Relaxed structures: amorphous Ta0.7Mg0.3O2.05 on 4H-SiC

The learned potential PET-MAD made the insulator by melting and quenching. DFT then relaxed each cell, the stacks only partly.

A periodic stack with two interfaces, and hydrogen caps where the channel is cut (C120H24Mg9O76Si120Ta22), relaxed in r2SCAN:
371
Lattice="9.2284 5.328 0 -9.2284 5.328 0 0 0 45.8063" pbc="T T T"
Si 4.604 2.659 0.016
Si -6.132 5.334 0.028
Si 0.013 10.632 0.04
Si 1.535 2.653 0.062
Si 0.002 5.305 0.051
Si -1.542 8.006 0.076
C 4.626 4.456 0.537
C -3.077 1.792 0.561
C -0.005 1.766 0.614
C -7.667 4.442 0.64
C -1.537 4.446 0.617
C -4.583 4.454 0.611
C -6.146 7.106 0.634
C 0.029 7.114 0.553
C 3.089 7.094 0.561
C 1.546 4.441 0.665
C -3.08 7.126 0.67
C -1.529 9.768 0.676
Si -3.078 1.78 2.475
Si -0.004 1.773 2.503
Si -7.685 4.437 2.514
Si -4.604 4.439 2.501
Si -1.541 4.437 2.504
Si 1.54 4.441 2.531
Si 4.617 4.446 2.483
Si 7.689 4.441 2.533
Si -6.151 7.101 2.523
Si -3.079 7.107 2.533
Si 0.01 7.107 2.495
Si 3.079 7.1 2.481
C -1.538 0.888 3.142
C 1.538 0.888 3.142
C -6.152 3.552 3.142
C -3.076 3.552 3.142
C 0 3.552 3.142
C 3.076 3.552 3.142
C 6.152 3.552 3.142
C -4.614 6.216 3.142
C -1.538 6.216 3.142
C 1.538 6.216 3.142
C 4.614 6.216 3.142
C 0 8.88 3.142
Si -1.538 0.888 5.036
Si 1.538 0.888 5.036
Si -6.152 3.552 5.036
Si -3.076 3.552 5.036
Si 0 3.552 5.036
Si 3.076 3.552 5.036
Si 6.152 3.552 5.036
Si -4.614 6.216 5.036
Si -1.538 6.216 5.036
Si 1.538 6.216 5.036
Si 4.614 6.216 5.036
Si 0 8.88 5.036
C -3.076 1.776 5.666
C 0 1.776 5.666
C 3.076 1.776 5.666
C -7.69 4.44 5.666
C -4.614 4.44 5.666
C -1.538 4.44 5.666
C 1.538 4.44 5.666
C 4.614 4.44 5.666
C 7.69 4.44 5.666
C -3.076 7.104 5.666
C 0 7.104 5.666
C 3.076 7.104 5.666
Si -3.076 1.776 7.554
Si 0 1.776 7.554
Si 3.076 1.776 7.554
Si -7.69 4.44 7.554
Si -4.614 4.44 7.554
Si -1.538 4.44 7.554
Si 1.538 4.44 7.554
Si 4.614 4.44 7.554
Si 7.69 4.44 7.554
Si -3.076 7.104 7.554
Si 0 7.104 7.554
Si 3.076 7.104 7.554
C 0 0 8.178
C -4.614 2.664 8.178
C -1.538 2.664 8.178
C 1.538 2.664 8.178
C 4.614 2.664 8.178
C -6.152 5.328 8.178
C -3.076 5.328 8.178
C 0 5.328 8.178
C 3.076 5.328 8.178
C 6.152 5.328 8.178
C -1.538 7.992 8.178
C 1.538 7.992 8.178
Si 0 0 10.071
Si -4.614 2.664 10.071
Si -1.538 2.664 10.071
Si 1.538 2.664 10.071
Si 4.614 2.664 10.071
Si -6.152 5.328 10.071
Si -3.076 5.328 10.071
Si 0 5.328 10.071
Si 3.076 5.328 10.071
Si 6.152 5.328 10.071
Si -1.538 7.992 10.071
Si 1.538 7.992 10.071
C -3.076 1.776 10.702
C 0 1.776 10.702
C 3.076 1.776 10.702
C -7.69 4.44 10.702
C -4.614 4.44 10.702
C -1.538 4.44 10.702
C 1.538 4.44 10.702
C 4.614 4.44 10.702
C 7.69 4.44 10.702
C -3.076 7.104 10.702
C 0 7.104 10.702
C 3.076 7.104 10.702
H -3.076 1.776 11.772
H 0 1.776 11.772
H 3.076 1.776 11.772
H -7.69 4.44 11.772
H -4.614 4.44 11.772
H -1.538 4.44 11.772
H 1.538 4.44 11.772
H 4.614 4.44 11.772
H 7.69 4.44 11.772
H -3.076 7.104 11.772
H 0 7.104 11.772
H 3.076 7.104 11.772
H -3.076 1.776 15.632
H 0 1.776 15.632
H 3.076 1.776 15.632
H -7.69 4.44 15.632
H -4.614 4.44 15.632
H -1.538 4.44 15.632
H 1.538 4.44 15.632
H 4.614 4.44 15.632
H 7.69 4.44 15.632
H -3.076 7.104 15.632
H 0 7.104 15.632
H 3.076 7.104 15.632
C -3.076 1.776 16.702
C 0 1.776 16.702
C 3.076 1.776 16.702
C -7.69 4.44 16.702
C -4.614 4.44 16.702
C -1.538 4.44 16.702
C 1.538 4.44 16.702
C 4.614 4.44 16.702
C 7.69 4.44 16.702
C -3.076 7.104 16.702
C 0 7.104 16.702
C 3.076 7.104 16.702
Si 0 0 17.333
Si -4.614 2.664 17.333
Si -1.538 2.664 17.333
Si 1.538 2.664 17.333
Si 4.614 2.664 17.333
Si -6.152 5.328 17.333
Si -3.076 5.328 17.333
Si 0 5.328 17.333
Si 3.076 5.328 17.333
Si 6.152 5.328 17.333
Si -1.538 7.992 17.333
Si 1.538 7.992 17.333
C 0 0 19.227
C -4.614 2.664 19.227
C -1.538 2.664 19.227
C 1.538 2.664 19.227
C 4.614 2.664 19.227
C -6.152 5.328 19.227
C -3.076 5.328 19.227
C 0 5.328 19.227
C 3.076 5.328 19.227
C 6.152 5.328 19.227
C -1.538 7.992 19.227
C 1.538 7.992 19.227
Si -3.076 1.776 19.85
Si 0 1.776 19.85
Si 3.076 1.776 19.85
Si -7.69 4.44 19.85
Si -4.614 4.44 19.85
Si -1.538 4.44 19.85
Si 1.538 4.44 19.85
Si 4.614 4.44 19.85
Si 7.69 4.44 19.85
Si -3.076 7.104 19.85
Si 0 7.104 19.85
Si 3.076 7.104 19.85
C -3.076 1.776 21.738
C 0 1.776 21.738
C 3.076 1.776 21.738
C -7.69 4.44 21.738
C -4.614 4.44 21.738
C -1.538 4.44 21.738
C 1.538 4.44 21.738
C 4.614 4.44 21.738
C 7.69 4.44 21.738
C -3.076 7.104 21.738
C 0 7.104 21.738
C 3.076 7.104 21.738
Si -1.538 0.888 22.369
Si 1.538 0.888 22.369
Si -6.152 3.552 22.369
Si -3.076 3.552 22.369
Si 0 3.552 22.369
Si 3.076 3.552 22.369
Si 6.152 3.552 22.369
Si -4.614 6.216 22.369
Si -1.538 6.216 22.369
Si 1.538 6.216 22.369
Si 4.614 6.216 22.369
Si 0 8.88 22.369
C -1.538 0.888 24.262
C 1.538 0.888 24.262
C -6.152 3.552 24.262
C -3.076 3.552 24.262
C 0 3.552 24.262
C 3.076 3.552 24.262
C 6.152 3.552 24.262
C -4.614 6.216 24.262
C -1.538 6.216 24.262
C 1.538 6.216 24.262
C 4.614 6.216 24.262
C 0 8.88 24.262
Si -6.149 7.099 24.848
Si -0.004 1.77 24.917
Si -4.618 4.439 24.907
Si -1.537 4.434 24.898
Si 1.537 4.445 24.867
Si 4.61 4.443 24.912
Si 7.686 4.439 24.885
Si -3.076 7.105 24.871
Si -0.001 7.1 24.919
Si 3.076 7.098 24.896
Si 6.147 7.101 24.912
Si 1.535 9.761 24.9
C 1.528 4.445 26.728
C -6.152 7.089 26.695
C -3.086 7.102 26.743
C -4.633 4.442 26.841
C -1.543 4.425 26.787
C 4.596 4.436 26.848
C 3.066 7.087 26.777
C 6.129 7.096 26.806
C 1.524 9.742 26.804
C -1.554 9.757 26.765
C -0.003 1.759 26.854
C -0.011 7.09 26.875
Si 1.573 2.673 27.293
Si -3.064 5.329 27.368
Si -0.004 5.275 27.413
Si 3.033 5.324 27.441
Si 6.155 5.323 27.44
Si -6.197 5.353 27.387
Si -4.643 7.962 27.357
Si -1.574 7.994 27.391
Si 4.581 7.976 27.431
Si -0.018 10.609 27.422
Si -1.57 2.659 27.503
Si 1.56 7.969 27.466
O 1.941 2.853 28.883
O -2.987 5.526 29.007
O -6.401 5.572 29.013
O -4.661 7.785 29.002
O -1.693 2.689 29.085
O 0.142 5.052 29.064
O 6.299 5.319 29.089
O 2.846 5.381 29.1
O 1.739 7.91 29.095
O 4.475 7.918 29.084
O -1.777 8.074 29.07
O -0.137 10.366 29.069
Mg -3.103 1.959 30.173
Ta -3.23 7.009 30.156
Ta 1.376 4.293 30.295
Ta 7.753 4.537 30.326
Ta -6.569 6.861 30.411
Ta 3.04 7.266 30.438
O 0.708 2.359 30.71
O 3.009 3.368 31.084
O -4.77 6.309 31.124
O 4.605 6.457 31.133
O -3.154 8.824 31.159
O 7.632 6.175 31.25
O 1.986 5.879 31.386
Mg 4.494 4.589 31.608
O -2.171 6.393 31.627
O -0.72 8.848 31.735
O -7.301 5.764 31.772
O 2.842 8.58 31.752
O -2.439 3.403 31.905
Ta -0.781 2.531 32.012
O 0.37 4.273 32.102
Mg -3.446 5.034 32.46
Ta -1.972 7.92 33.005
Ta -6.726 4.603 33.194
O 3.696 4.626 33.413
Ta 1.842 4.962 33.443
O -0.372 1.905 33.62
O -4.891 4.527 33.718
O -3.603 6.877 33.745
O 6.637 4.069 33.976
O -0.786 7.287 34.195
O 1.249 9.122 34.263
O -6.615 6.227 34.38
O 1.693 6.483 34.434
O 1.377 3.748 34.66
Mg 4.809 3.945 34.853
Mg 1.016 1.913 35.134
Ta -4.753 6.13 35.197
Mg 7.533 4.877 35.57
Ta 0.644 7.695 35.668
O 4.173 2.435 36.037
O -0.54 1.003 36.117
O 5.602 5.233 36.089
O -3.014 5.593 36.095
O -5.49 4.915 36.502
O -0.496 8.956 36.571
O -0.161 6.203 36.693
O 2.088 8.035 36.752
O 1.3 2.365 37.319
Ta -1.675 5.323 37.355
O -1.289 3.498 37.611
Ta -0.43 1.783 37.776
Ta -5.718 3.645 37.88
Ta 5.284 5.635 37.869
O 4.185 7.12 38.017
Mg 3.14 2.703 38.088
O 7.049 6.084 38.311
Mg 0.353 9.257 38.433
O 4.415 4.156 38.481
O -4.207 4.204 38.913
O -7.008 4.304 38.919
O -2.191 5.879 38.995
O 0.23 0.672 39.238
O 0.388 7.616 39.457
O 2.666 1.894 39.853
Ta -3.279 4.769 40.51
Ta 1.309 1.212 40.835
O -1.971 3.604 40.885
Ta 0.842 7.366 41.187
O -3.076 6.403 41.493
O 2.565 7.921 41.506
O -0.904 0.681 41.739
O -4.6 4.231 41.737
O 0.964 5.525 41.665
O 0.826 2.832 41.818
O -7.207 5.217 41.858
O -0.272 8.539 42.074
O -2.88 8.964 42.175
Mg -1.218 2.534 42.301
Ta 7.856 4.644 42.907
Ta -6.047 3.8 42.978
Ta -3.14 7.334 43.13
Ta 1.388 4.338 43.152
O -1.49 2.74 44.126
O -4.774 2.858 44.1
O 2.842 5.156 44.075
O 6.48 5.327 44.144
O 1.781 8.181 44.092
O 1.561 2.768 44.237
O 0.088 5.159 44.183
O -6.093 5.274 44.2
O -2.976 5.665 44.181
O -4.623 7.891 44.151
O -1.657 8.045 44.214
O -0.057 10.445 44.231
Si -4.609 2.692 45.739
Si -1.528 2.676 45.707
Si 1.586 8.031 45.719
Si 3.059 5.312 45.755
Si 6.212 5.347 45.756
Si -3.047 5.369 45.797

A periodic stack with two interfaces, and hydrogen caps where the channel is cut (C120H24Mg9O76Si120Ta22), relaxed in r2SCAN:
371
Lattice="9.2284 5.328 0 -9.2284 5.328 0 0 0 45.3455" pbc="T T T"
Si -1.545 2.662 0.047
Si -4.595 2.658 0.068
Si -3.055 5.324 0.091
Si -0.008 5.344 0.124
Si -1.513 7.996 0.1
C 3.065 1.796 0.542
C -7.68 4.465 0.529
C 0.001 1.787 0.647
C 4.596 4.425 0.568
C 7.703 4.463 0.609
C 0.049 7.137 0.625
C 3.086 7.085 0.623
C 6.157 7.06 0.599
C -4.609 4.442 0.664
C -1.54 4.432 0.676
C 1.528 4.436 0.672
C -3.067 7.109 0.667
Si 0.003 1.776 2.517
Si 3.072 1.781 2.479
Si -7.69 4.444 2.473
Si -4.617 4.442 2.529
Si -1.54 4.435 2.543
Si 1.54 4.434 2.532
Si 4.611 4.437 2.487
Si 7.692 4.452 2.503
Si -3.079 7.106 2.532
Si 0.018 7.115 2.517
Si 3.073 7.097 2.507
Si 6.154 7.087 2.504
C -1.538 0.888 3.142
C 1.538 0.888 3.142
C -6.152 3.552 3.142
C -3.076 3.552 3.142
C 0 3.552 3.142
C 3.076 3.552 3.142
C 6.152 3.552 3.142
C -4.614 6.216 3.142
C -1.538 6.216 3.142
C 1.538 6.216 3.142
C 4.614 6.216 3.142
C 0 8.88 3.142
Si -1.538 0.888 5.036
Si 1.538 0.888 5.036
Si -6.152 3.552 5.036
Si -3.076 3.552 5.036
Si 0 3.552 5.036
Si 3.076 3.552 5.036
Si 6.152 3.552 5.036
Si -4.614 6.216 5.036
Si -1.538 6.216 5.036
Si 1.538 6.216 5.036
Si 4.614 6.216 5.036
Si 0 8.88 5.036
C -3.076 1.776 5.666
C 0 1.776 5.666
C 3.076 1.776 5.666
C -7.69 4.44 5.666
C -4.614 4.44 5.666
C -1.538 4.44 5.666
C 1.538 4.44 5.666
C 4.614 4.44 5.666
C 7.69 4.44 5.666
C -3.076 7.104 5.666
C 0 7.104 5.666
C 3.076 7.104 5.666
Si -3.076 1.776 7.554
Si 0 1.776 7.554
Si 3.076 1.776 7.554
Si -7.69 4.44 7.554
Si -4.614 4.44 7.554
Si -1.538 4.44 7.554
Si 1.538 4.44 7.554
Si 4.614 4.44 7.554
Si 7.69 4.44 7.554
Si -3.076 7.104 7.554
Si 0 7.104 7.554
Si 3.076 7.104 7.554
C 0 0 8.178
C -4.614 2.664 8.178
C -1.538 2.664 8.178
C 1.538 2.664 8.178
C 4.614 2.664 8.178
C -6.152 5.328 8.178
C -3.076 5.328 8.178
C 0 5.328 8.178
C 3.076 5.328 8.178
C 6.152 5.328 8.178
C -1.538 7.992 8.178
C 1.538 7.992 8.178
Si 0 0 10.071
Si -4.614 2.664 10.071
Si -1.538 2.664 10.071
Si 1.538 2.664 10.071
Si 4.614 2.664 10.071
Si -6.152 5.328 10.071
Si -3.076 5.328 10.071
Si 0 5.328 10.071
Si 3.076 5.328 10.071
Si 6.152 5.328 10.071
Si -1.538 7.992 10.071
Si 1.538 7.992 10.071
C -3.076 1.776 10.702
C 0 1.776 10.702
C 3.076 1.776 10.702
C -7.69 4.44 10.702
C -4.614 4.44 10.702
C -1.538 4.44 10.702
C 1.538 4.44 10.702
C 4.614 4.44 10.702
C 7.69 4.44 10.702
C -3.076 7.104 10.702
C 0 7.104 10.702
C 3.076 7.104 10.702
H -3.076 1.776 11.772
H 0 1.776 11.772
H 3.076 1.776 11.772
H -7.69 4.44 11.772
H -4.614 4.44 11.772
H -1.538 4.44 11.772
H 1.538 4.44 11.772
H 4.614 4.44 11.772
H 7.69 4.44 11.772
H -3.076 7.104 11.772
H 0 7.104 11.772
H 3.076 7.104 11.772
H -3.076 1.776 15.632
H 0 1.776 15.632
H 3.076 1.776 15.632
H -7.69 4.44 15.632
H -4.614 4.44 15.632
H -1.538 4.44 15.632
H 1.538 4.44 15.632
H 4.614 4.44 15.632
H 7.69 4.44 15.632
H -3.076 7.104 15.632
H 0 7.104 15.632
H 3.076 7.104 15.632
C -3.076 1.776 16.702
C 0 1.776 16.702
C 3.076 1.776 16.702
C -7.69 4.44 16.702
C -4.614 4.44 16.702
C -1.538 4.44 16.702
C 1.538 4.44 16.702
C 4.614 4.44 16.702
C 7.69 4.44 16.702
C -3.076 7.104 16.702
C 0 7.104 16.702
C 3.076 7.104 16.702
Si 0 0 17.333
Si -4.614 2.664 17.333
Si -1.538 2.664 17.333
Si 1.538 2.664 17.333
Si 4.614 2.664 17.333
Si -6.152 5.328 17.333
Si -3.076 5.328 17.333
Si 0 5.328 17.333
Si 3.076 5.328 17.333
Si 6.152 5.328 17.333
Si -1.538 7.992 17.333
Si 1.538 7.992 17.333
C 0 0 19.227
C -4.614 2.664 19.227
C -1.538 2.664 19.227
C 1.538 2.664 19.227
C 4.614 2.664 19.227
C -6.152 5.328 19.227
C -3.076 5.328 19.227
C 0 5.328 19.227
C 3.076 5.328 19.227
C 6.152 5.328 19.227
C -1.538 7.992 19.227
C 1.538 7.992 19.227
Si -3.076 1.776 19.85
Si 0 1.776 19.85
Si 3.076 1.776 19.85
Si -7.69 4.44 19.85
Si -4.614 4.44 19.85
Si -1.538 4.44 19.85
Si 1.538 4.44 19.85
Si 4.614 4.44 19.85
Si 7.69 4.44 19.85
Si -3.076 7.104 19.85
Si 0 7.104 19.85
Si 3.076 7.104 19.85
C -3.076 1.776 21.738
C 0 1.776 21.738
C 3.076 1.776 21.738
C -7.69 4.44 21.738
C -4.614 4.44 21.738
C -1.538 4.44 21.738
C 1.538 4.44 21.738
C 4.614 4.44 21.738
C 7.69 4.44 21.738
C -3.076 7.104 21.738
C 0 7.104 21.738
C 3.076 7.104 21.738
Si -1.538 0.888 22.369
Si 1.538 0.888 22.369
Si -6.152 3.552 22.369
Si -3.076 3.552 22.369
Si 0 3.552 22.369
Si 3.076 3.552 22.369
Si 6.152 3.552 22.369
Si -4.614 6.216 22.369
Si -1.538 6.216 22.369
Si 1.538 6.216 22.369
Si 4.614 6.216 22.369
Si 0 8.88 22.369
C -1.538 0.888 24.262
C 1.538 0.888 24.262
C -6.152 3.552 24.262
C -3.076 3.552 24.262
C 0 3.552 24.262
C 3.076 3.552 24.262
C 6.152 3.552 24.262
C -4.614 6.216 24.262
C -1.538 6.216 24.262
C 1.538 6.216 24.262
C 4.614 6.216 24.262
C 0 8.88 24.262
Si -0.001 1.775 24.893
Si -4.617 4.443 24.905
Si -1.541 4.44 24.887
Si 1.534 4.444 24.891
Si 4.611 4.439 24.869
Si -6.15 7.099 24.866
Si -3.078 7.098 24.874
Si 0.006 7.102 24.928
Si 3.076 7.103 24.903
Si 6.152 7.102 24.887
Si -1.539 9.766 24.892
Si 1.538 9.761 24.903
C -6.148 7.095 26.739
C 0 1.775 26.794
C -1.553 4.437 26.772
C 1.528 4.442 26.786
C 4.598 4.426 26.754
C 7.676 4.433 26.79
C -4.625 4.452 26.811
C -3.083 7.09 26.753
C 3.085 7.095 26.785
C 6.156 7.092 26.768
C 1.533 9.753 26.799
C 0.009 7.098 26.865
Si -4.616 7.977 27.333
Si -4.602 2.663 27.447
Si -1.55 2.669 27.376
Si 1.558 2.654 27.352
Si -6.178 5.334 27.395
Si -3.077 5.324 27.399
Si 3.072 5.328 27.375
Si 6.118 5.315 27.352
Si -1.561 7.979 27.399
Si -0.003 10.643 27.416
Si -0.024 5.301 27.458
Si 1.583 7.981 27.499
O -4.527 2.689 29.023
O -1.597 2.684 29.04
O 1.736 2.657 28.991
O 3.112 5.234 29.045
O 6.007 5.28 29.027
O 9.168 5.317 29.043
O -1.78 7.909 29.025
O -4.612 7.964 29.014
O -0.075 5.094 29.085
O -2.944 5.394 29.075
O -6.317 5.512 29.055
O 1.761 8.045 29.12
Mg 7.619 6.135 29.89
Mg 1.403 4.296 30.068
Mg 1.158 9.565 30.215
Ta -6.257 7.015 30.31
Ta -1.75 4.195 30.425
Ta 4.586 4.676 30.356
Ta -2.933 7.163 30.363
Mg 3.429 7.804 30.366
O 3.094 3.576 31.019
O -4.63 6.486 31.062
O 5.91 3.547 31.171
O -0.119 3.517 31.289
O -1.811 5.999 31.274
O 4.492 6.212 31.313
O 1.514 1.234 31.387
O -2.942 3.355 31.428
O -0.283 8.911 31.375
O 2.58 9.047 31.7
O -1.51 1.044 31.782
Ta -0.005 1.903 32.581
Mg 5.984 7.059 32.77
Ta -0.112 9.121 33.144
O -4.86 5.066 33.484
O -8.8 5.541 33.545
Ta -6.093 3.769 33.55
O -1.519 2.579 33.802
O 4.213 7.634 33.758
O 0.924 2.959 33.902
O 1.228 8.013 33.87
O 5.58 5.446 34.03
O -1.71 8.713 33.96
O -4.145 7.626 34.494
O -0.455 5.426 34.62
Ta 5.908 3.838 34.915
Ta -0.499 3.692 35.039
Mg -4.783 5.984 35.15
Mg 4.123 6.244 35.162
O -6.524 4.437 35.449
Mg 0.724 6.802 35.364
O 4.033 4.325 35.899
O -6.24 6.905 36.331
O -1.911 3.507 36.435
O 0.864 3.64 36.442
O 2.379 6.306 36.37
O -0.22 8.004 36.449
O 6.723 4.04 36.611
O 4.822 7.359 36.625
Ta 2.676 3.359 36.754
O -4.371 5.066 36.958
Ta -6.589 5.105 37.306
Ta -3.501 3.422 37.389
O -8.491 5.018 37.424
Ta -0.841 9.254 37.581
Ta 3.041 6.901 38.047
O -5.979 3.464 38.169
O 2.753 3.485 38.574
O 7.312 5.405 38.765
O -6.537 6.217 38.842
O 4.381 5.927 38.905
O -3.157 2.7 39.084
O 1.557 6.876 39.112
O -0.706 8.201 39.092
Ta 6.125 6.145 39.882
Ta 2.466 2.282 40.231
Ta 0.528 7.853 40.574
O 5.688 4.594 41.046
O 1.967 8.881 41.011
O 1.016 1.492 41.056
O -5.381 6.983 41.17
O -1.862 1.356 41.286
O 2.537 4.007 41.271
O 0.651 6.285 41.531
O 3.991 6.915 41.473
O -0.804 8.97 41.501
O -4.594 4.411 41.589
O -0.228 3.636 41.678
O -2.885 7.09 41.656
Mg 4.168 5.085 42.247
Ta -0.443 1.813 42.426
Ta 3.448 8.418 42.355
Ta -2.436 8.77 42.352
Ta 1.086 4.646 42.486
Ta -4.3 6.033 42.529
O -0.082 0.315 43.639
O 6.072 4.982 43.605
O -4.445 7.85 43.633
O 1.923 8.073 43.63
O 1.242 2.84 43.653
O 2.822 5.184 43.68
O -5.865 5.353 43.651
O -1.532 2.616 43.763
O -4.599 2.694 43.794
O -3.077 5.359 43.803
O -1.536 8.045 43.83
O 0.005 5.343 43.859
Si -0.004 0.051 45.285
Si 1.488 2.697 45.305
Si -6.111 5.341 45.297
Si 3.029 5.306 45.33
Si 6.142 5.266 45.256
Si -4.589 7.975 45.292
Si 1.613 8.012 45.251
